Relaxed surfaces of KY6O6 (I4/mmm)

Miller indices refer to the conventional cell with roughly a = 3.9 Å, c = 40.9 Å. A slab's termination, or an adsorbate's site, needn't be the most stable one. Unless it was free, the lattice is the bulk crystal's, which may come from another functional.

A (001) slab (1 K, 6 O and 6 Y atoms), relaxed in r2SCAN+rVV10 with the first 7 atoms held:
13
Lattice="3.9267 0 0 0 3.9267 0 0 0 32.2643" pbc="T T F"
Y 0 0 13.2
O 1.963 0 14.253
O 0 1.963 14.253
Y 1.963 1.963 15.306
Y 0 0 18.626
O 1.963 0 19.726
O 0 1.963 19.726
Y 0 0 7.85
O 1.963 0 8.801
O 0 1.963 8.801
Y 1.963 1.963 9.943
Y 1.963 1.963 20.731
K 0 0 24.269

A (001) slab (2 K, 12 O and 12 Y atoms), relaxed in r2SCAN+rVV10 with the first 20 atoms held:
26
Lattice="3.9267 0 0 0 7.8534 0 0 0 36.0227" pbc="T T F"
O 1.963 0 12.539
O 0 1.963 12.539
O 1.963 3.927 12.539
O 0 5.89 12.539
Y 0 0 13.638
Y 0 3.927 13.638
Y 1.963 1.963 16.958
Y 1.963 5.89 16.958
O 1.963 0 18.011
O 0 1.963 18.011
O 1.963 3.927 18.011
O 0 5.89 18.011
Y 0 0 19.065
Y 0 3.927 19.065
Y 1.963 1.963 22.385
Y 1.963 5.89 22.385
O 1.963 0 23.484
O 0 1.963 23.484
O 1.963 3.927 23.484
O 0 5.89 23.484
K 0 0 8.171
Y 1.963 1.95 11.543
Y 1.963 5.904 11.543
Y 0 0.014 24.48
Y 0 3.913 24.48
K 1.963 1.964 27.852
